Relaxed structures: P213 CoSi(100) on I4/mmm TaNi2(112)

1 cell of CoSi(100) on 1 of TaNi2(112), with [001] along [1-10]; the film is strained by +2.6% and +1.3% in the plane and −1.1% along its normal. The learned potential PET-MAD placed the film on the substrate, for up to three pairs of terminations. DFT then relaxed up to 6 Å on each side of the interface, with the rest of the substrate held and the rest of the film rigid, and the same atoms of each slab alone.

The interface (12 Co, 12 Ni, 12 Si and 6 Ta atoms), relaxed in r2SCAN+rVV10:
42
Lattice="4.4333 0 0 0 4.4888 0 0 0 38.4" pbc="T T F"
Ta 4.43 2.094 7.585
Ni 2.213 3.115 8.12
Ni 4.43 4.336 8.659
Ta 2.212 0.96 9.324
Ni 4.422 2.11 9.995
Ni 2.206 3.237 10.659
Ta 4.43 4.371 11.299
Ni 2.218 1.016 11.899
Ni 0.003 2.148 12.574
Ta 2.223 3.291 13.209
Ni 0.011 4.412 13.873
Ni 2.219 1.069 14.507
Ta 0.007 2.191 15.138
Ni 2.212 3.342 15.729
Ni 4.429 0.002 16.475
Ta 2.238 1.108 17.101
Ni 0.012 2.32 17.599
Ni 2.447 3.434 18.149
Co 0.245 0.036 19.151
Si 1.154 2.212 19.465
Si 2.535 0.03 20.091
Co 3.406 2.242 20.2
Si 0.269 3.644 21.448
Co 1.154 1.296 21.471
Si 3.321 1.379 22.302
Co 2.432 3.579 22.312
Co 0.222 0.014 23.587
Si 1.108 2.219 23.641
Si 2.493 4.458 24.442
Co 3.382 2.269 24.488
Co 1.159 1.315 25.741
Si 0.269 3.625 25.788
Si 3.309 1.375 26.596
Co 2.421 3.563 26.636
Co 0.2 0.022 27.872
Si 1.095 2.221 27.949
Co 3.382 2.252 28.742
Si 2.483 4.456 28.749
Co 1.116 1.321 30.012
Si 0.262 3.611 30.23
Co 2.478 3.556 30.791
Si 3.28 1.287 30.853

The slab of I4/mmm TaNi2(112) alone (12 Ni and 6 Ta atoms), relaxed in r2SCAN+rVV10:
18
Lattice="4.4333 0 0 0 4.4888 0 0 0 24" pbc="T T F"
Ta 4.43 2.094 6.786
Ni 2.213 3.115 7.321
Ni 4.43 4.336 7.86
Ta 2.212 0.96 8.525
Ni 4.422 2.11 9.197
Ni 2.206 3.237 9.86
Ta 4.43 4.371 10.5
Ni 2.218 1.016 11.1
Ni 0.003 2.148 11.775
Ta 2.217 3.297 12.381
Ni 0 4.378 13.157
Ni 2.216 1.104 13.643
Ta 0 2.156 14.398
Ni 2.217 3.398 14.845
Ni 0.001 4.374 15.857
Ta 2.217 1.093 16.181
Ni 0.002 2.213 16.822
Ni 2.219 3.357 17.225

The strained slab of P213 CoSi(100) alone (12 Co and 12 Si atoms), relaxed in r2SCAN+rVV10:
24
Lattice="4.4333 0 0 0 4.4888 0 0 0 25.6" pbc="T T F"
Co 0.289 0.075 7.116
Si 1.101 2.344 7.082
Si 2.516 0.006 7.673
Co 3.358 2.292 7.866
Co 1.189 1.362 9.148
Si 0.294 3.642 9.169
Si 3.343 1.384 9.957
Co 2.453 3.582 10.008
Co 0.243 0.038 11.279
Si 1.129 2.231 11.327
Si 2.517 4.473 12.129
Co 3.405 2.284 12.174
Co 1.182 1.329 13.427
Si 0.292 3.639 13.475
Si 3.333 1.39 14.282
Co 2.445 3.578 14.322
Co 0.223 0.037 15.558
Si 1.119 2.236 15.635
Co 3.405 2.267 16.428
Si 2.506 4.471 16.435
Co 1.139 1.336 17.698
Si 0.285 3.626 17.916
Si 3.303 1.302 18.539
Co 2.502 3.57 18.477

The interface (12 Co, 12 Ni, 12 Si and 6 Ta atoms), relaxed in r2SCAN+rVV10:
42
Lattice="4.4333 0 0 0 4.4888 0 0 0 38.4" pbc="T T F"
Ni 4.424 4.209 7.543
Ta 2.209 1.017 7.969
Ni 4.427 2.038 8.672
Ni 2.211 3.302 9.064
Ta 4.429 4.335 9.89
Ni 2.212 1.068 10.404
Ni 4.431 2.11 11.213
Ta 2.216 3.286 11.776
Ni 4.432 4.385 12.459
Ni 2.222 1.081 13
Ta 0.005 2.165 13.745
Ni 2.236 3.359 14.284
Ni 0.031 4.399 15.046
Ta 2.215 1.126 15.593
Ni 0.004 2.135 16.42
Ni 2.155 3.436 16.828
Ta 4.394 4.36 17.572
Ni 2.531 1.313 18.054
Co 0.574 2.299 19.229
Si 1.686 4.333 19.427
Si 2.938 2.223 20.114
Co 3.865 0.028 20.225
Si 0.718 1.383 21.488
Co 1.605 3.53 21.492
Si 3.767 3.606 22.331
Co 2.873 1.31 22.353
Co 0.667 2.247 23.619
Si 1.549 4.447 23.674
Co 3.825 0.01 24.522
Si 2.936 2.2 24.476
Si 0.712 1.366 25.822
Co 1.602 3.545 25.775
Si 3.752 3.606 26.63
Co 2.865 1.304 26.67
Co 0.642 2.253 27.906
Si 1.538 4.452 27.983
Si 2.925 2.197 28.782
Co 3.825 4.483 28.775
Co 1.559 3.551 30.045
Si 0.705 1.353 30.264
Co 2.921 1.297 30.825
Si 3.723 3.518 30.887

The slab of I4/mmm TaNi2(112) alone (12 Ni and 6 Ta atoms), relaxed in r2SCAN+rVV10:
18
Lattice="4.4333 0 0 0 4.4888 0 0 0 24" pbc="T T F"
Ni 4.424 4.209 6.804
Ta 2.209 1.017 7.229
Ni 4.427 2.038 7.932
Ni 2.211 3.302 8.325
Ta 4.429 4.335 9.151
Ni 2.212 1.068 9.665
Ni 4.431 2.11 10.474
Ta 2.216 3.286 11.037
Ni 4.432 4.385 11.72
Ni 2.216 1.082 12.255
Ta 0 2.158 12.995
Ni 2.217 3.343 13.528
Ni 0 4.359 14.386
Ta 2.217 1.1 14.866
Ni 0.001 2.137 15.698
Ni 2.218 3.417 16.079
Ta 0.001 4.405 16.811
Ni 2.218 1.223 17.206

The interface (12 Co, 12 Ni, 12 Si and 6 Ta atoms), relaxed in r2SCAN+rVV10:
42
Lattice="4.4333 0 0 0 4.4888 0 0 0 38.4" pbc="T T F"
Ni 2.2 3.184 7.465
Ni 4.425 4.34 7.862
Ta 2.213 0.967 8.513
Ni 0 2.174 8.874
Ni 2.218 3.153 9.865
Ta 4.432 4.381 10.307
Ni 2.212 0.949 11.045
Ni 4.43 2.163 11.548
Ta 2.216 3.261 12.308
Ni 4.431 4.44 12.846
Ni 2.224 1.012 13.641
Ta 0.008 2.193 14.171
Ni 2.233 3.286 14.899
Ni 0.018 4.471 15.394
Ta 2.214 1.094 16.166
Ni 0.033 2.207 16.778
Ni 2.254 3.373 17.381
Ta 4.418 4.435 17.934
Co 1.133 2.168 19.332
Si 2.125 0.005 19.433
Si 3.398 2.194 19.983
Co 4.337 0.038 20.346
Co 2.134 3.519 21.504
Si 1.246 1.382 21.566
Si 4.266 3.564 22.401
Co 3.38 1.288 22.451
Co 1.195 2.242 23.689
Si 2.072 4.421 23.737
Si 3.466 2.176 24.55
Co 4.355 4.475 24.596
Co 2.131 3.521 25.849
Si 1.241 1.342 25.896
Co 3.394 1.28 26.744
Si 4.282 3.582 26.704
Co 1.172 2.229 27.98
Si 2.068 4.428 28.057
Co 4.354 4.459 28.849
Si 3.455 2.174 28.856
Co 2.089 3.528 30.119
Si 1.235 1.329 30.338
Co 3.451 1.273 30.899
Si 4.252 3.494 30.961

The slab of I4/mmm TaNi2(112) alone (12 Ni and 6 Ta atoms), relaxed in r2SCAN+rVV10:
18
Lattice="4.4333 0 0 0 4.4888 0 0 0 24" pbc="T T F"
Ni 2.2 3.184 6.808
Ni 4.425 4.34 7.204
Ta 2.213 0.967 7.856
Ni 0 2.174 8.216
Ni 2.218 3.153 9.207
Ta 4.432 4.381 9.649
Ni 2.212 0.949 10.387
Ni 4.43 2.163 10.89
Ta 2.216 3.261 11.65
Ni 0 4.427 12.225
Ni 2.217 1.017 12.975
Ta 0 2.18 13.504
Ni 2.218 3.287 14.213
Ni 0.001 4.434 14.806
Ta 2.218 1.078 15.521
Ni 0.001 2.214 16.13
Ni 2.217 3.415 16.735
Ta 0.001 4.448 17.218
